Relaxed crystal structures

Sr2GeO3 (P63cm), relaxed in r2SCAN:
{"group": "P6_3cm", "cell": {"a": 5.721, "c": 6.854}, "sites": [["Sr", "4b", "1/3", "2/3", 0], ["Ge", "2a", 0, 0, 0.1707], ["O", "6c", 0.3229, 0, 0.2638]]}

Sr2GeO3 (P21/c), relaxed in r2SCAN:
{"group": "P2_1/c", "cell": {"a": 5.312, "b": 9.97, "c": 7.658, "beta": 91.52}, "sites": [["Sr", "4e", 0.2442, 0.0821, 0.6528], ["Sr", "4e", 0.2576, 0.7822, 0.061], ["Ge", "4e", 0.2465, 0.0861, 0.2182], ["O", "4e", 0.1903, 0.2218, 0.3785], ["O", "4e", 0.2592, 0.9302, 0.3714], ["O", "4e", 0.5851, 0.1182, 0.2055]]}

Sr2GeO3 (P1), relaxed in r2SCAN:
{"group": "P1", "cell": {"a": 5.773, "b": 7.317, "c": 9.879, "alpha": 90.55, "beta": 92.38, "gamma": 90.24}, "sites": [["Sr", "1a", 0.26, 0.342, 0.578], ["Sr", "1a", 0.1953, 0.7986, 0.9229], ["Sr", "1a", 0.7354, 0.6479, 0.4167], ["Sr", "1a", 0.7474, 0.149, 0.0717], ["Sr", "1a", 0.2743, -0.0045, 0.3001], ["Sr", "1a", 0.2267, 0.4814, 0.197], ["Sr", "1a", 0.7147, 0.9939, 0.6942], ["Sr", "1a", 0.7498, 0.4994, 0.8005], ["Ge", "1a", 0.2249, 0.7808, 0.5797], ["Ge", "1a", 0.2384, 0.2486, 0.916], ["Ge", "1a", 0.7523, 0.2063, 0.4177], ["Ge", "1a", 0.6937, 0.7216, 0.0919], ["O", "1a", 0.2557, 0.0152, 0.5607], ["O", "1a", 0.182, 0.6703, 0.4193], ["O", "1a", 0.4771, 0.6778, 0.651], ["O", "1a", -0.0081, 0.7272, 0.681], ["O", "1a", 0.1364, 0.4716, 0.9234], ["O", "1a", 0.315, 0.1743, 0.0812], ["O", "1a", 1.0011, 0.1092, 0.8651], ["O", "1a", 0.4768, 0.2317, 0.8118], ["O", "1a", 0.7032, 0.9738, 0.4408], ["O", "1a", 0.8246, 0.3185, 0.5744], ["O", "1a", 0.4889, 0.3123, 0.366], ["O", "1a", 0.9665, 0.2449, 0.3007]]}

Sr2GeO3 (P-1), relaxed in r2SCAN:
{"group": "P-1", "cell": {"a": 7.014, "b": 6.338, "c": 6.13, "alpha": 95.48, "beta": 93.36, "gamma": 125.56}, "sites": [["Sr", "1a", 0, 0, 0], ["Sr", "1h", 0.5, 0.5, 0.5], ["Sr", "2i", 0.2364, 0.7964, 0.61], ["Ge", "2i", 0.3208, 0.6808, 0.0997], ["O", "2i", 0.6258, 0.7875, 0.2088], ["O", "2i", 0.3267, -0.0399, 0.2596], ["O", "2i", 0.1592, 0.4265, 0.2936]]}

Sr2GeO3 (P-3), relaxed in r2SCAN:
{"group": "P-3", "cell": {"a": 5.919, "c": 6.627}, "sites": [["Sr", "1a", 0, 0, 0], ["Sr", "1b", 0, 0, 0.5], ["Sr", "2d", "1/3", "2/3", 0.1374], ["Ge", "2d", "1/3", "2/3", 0.6447], ["O", "6g", 0.1048, 0.3667, 0.7851]]}

Sr2GeO3 (P63), relaxed in r2SCAN:
{"group": "P6_3", "cell": {"a": 5.957, "c": 6.495}, "sites": [["Sr", "2a", 0, 0, 0.03], ["Sr", "2b", "1/3", "2/3", 0.1743], ["Ge", "2b", "1/3", "2/3", 0.6647], ["O", "6c", 0.0997, 0.3635, 0.8009]]}

Sr2GeO3 (P21/c), relaxed in r2SCAN:
{"group": "P2_1/n", "cell": {"a": 5.854, "b": 6.663, "c": 10.111, "beta": 90.93}, "sites": [["Sr", "4e", 0.2564, 0.3683, 0.5797], ["Sr", "4e", 0.2545, 0.997, 0.2829], ["Ge", "4e", 0.2499, 0.8395, 0.5773], ["O", "4e", 0.1726, 0.6846, 0.4297], ["O", "4e", 0.5085, 0.6954, 0.6263], ["O", "4e", 0.0531, 0.7327, 0.6982]]}

Sr2GeO3 (Pnma), relaxed in r2SCAN:
{"group": "Pnma", "cell": {"a": 6.657, "b": 5.764, "c": 10.469}, "sites": [["Sr", "4c", 0.3717, 0.25, 0.5591], ["Sr", "4c", 1.0129, 0.25, 0.282], ["Ge", "4c", 0.8381, 0.25, 0.5755], ["O", "4c", 0.705, 0.25, 0.42], ["O", "8d", 0.6927, 0.4913, 0.6428]]}

Sr2GeO3 (Pbca), relaxed in r2SCAN:
{"group": "Pbca", "cell": {"a": 12.444, "b": 10.02, "c": 6.529}, "sites": [["Sr", "8c", 0.0935, 0.1021, 0.3594], ["Sr", "8c", 0.3579, 0.2716, 0.9736], ["Ge", "8c", 0.1153, 0.0788, 0.8468], ["O", "8c", 0.1076, 0.9384, 0.6626], ["O", "8c", 0.2131, 0.1905, 0.7224], ["O", "8c", -0.0045, 0.1688, 0.7478]]}

Sr2GeO3 (Pbcn), relaxed in r2SCAN:
{"group": "Pbcn", "cell": {"a": 6.674, "b": 11.82, "c": 10.179}, "sites": [["Sr", "8d", 0.3707, 0.0988, 0.0981], ["Sr", "4c", 0, 0.3241, 0.25], ["Sr", "4c", 0.5, 0.3787, 0.25], ["Ge", "8d", 0.8442, 0.1057, 0.0879], ["O", "8d", 0.7202, 0.1171, 0.9288], ["O", "8d", 0.695, 0.2089, 0.1828], ["O", "8d", 0.6973, -0.0192, 0.1449]]}

Sr2GeO3 (P21/c), relaxed in r2SCAN:
{"group": "P2_1/n", "cell": {"a": 5.988, "b": 7.087, "c": 9.23, "beta": 96.35}, "sites": [["Sr", "4e", 0.244, 0.3208, 0.6333], ["Sr", "4e", 0.2845, 0.0442, 0.3068], ["Ge", "4e", 0.2453, 0.7447, 0.5387], ["O", "4e", 0.2973, -0.0092, 0.5855], ["O", "4e", 0.471, 0.6453, 0.6681], ["O", "4e", -0.0026, 0.6916, 0.6374]]}

Sr2GeO3 (P3), relaxed in r2SCAN:
{"group": "P3", "cell": {"a": 10.16, "c": 6.664}, "sites": [["Sr", "1a", 0, 0, 0.865], ["Sr", "1b", "1/3", "2/3", 0.6319], ["Sr", "1c", "2/3", "1/3", 0.6151], ["Sr", "3d", 0.3462, -0.0177, 0.3437], ["Sr", "3d", 0.6514, -0.0025, 0.9951], ["Sr", "3d", 0.7022, 0.0077, 0.4963], ["Ge", "1a", 0, 0, 0.3309], ["Ge", "1b", "1/3", "2/3", 0.1468], ["Ge", "1c", "2/3", "1/3", 0.1405], ["Ge", "3d", 0.3502, -0.0031, 0.8473], ["O", "3d", 0.8167, 0.9309, 0.2012], ["O", "3d", 0.1685, 0.648, 0.2926], ["O", "3d", 0.4864, 0.2746, 0.2805], ["O", "3d", 0.5103, 0.0501, 0.6682], ["O", "3d", 0.2825, 0.1269, 0.7704], ["O", "3d", 0.2087, 0.8251, 0.7118]]}
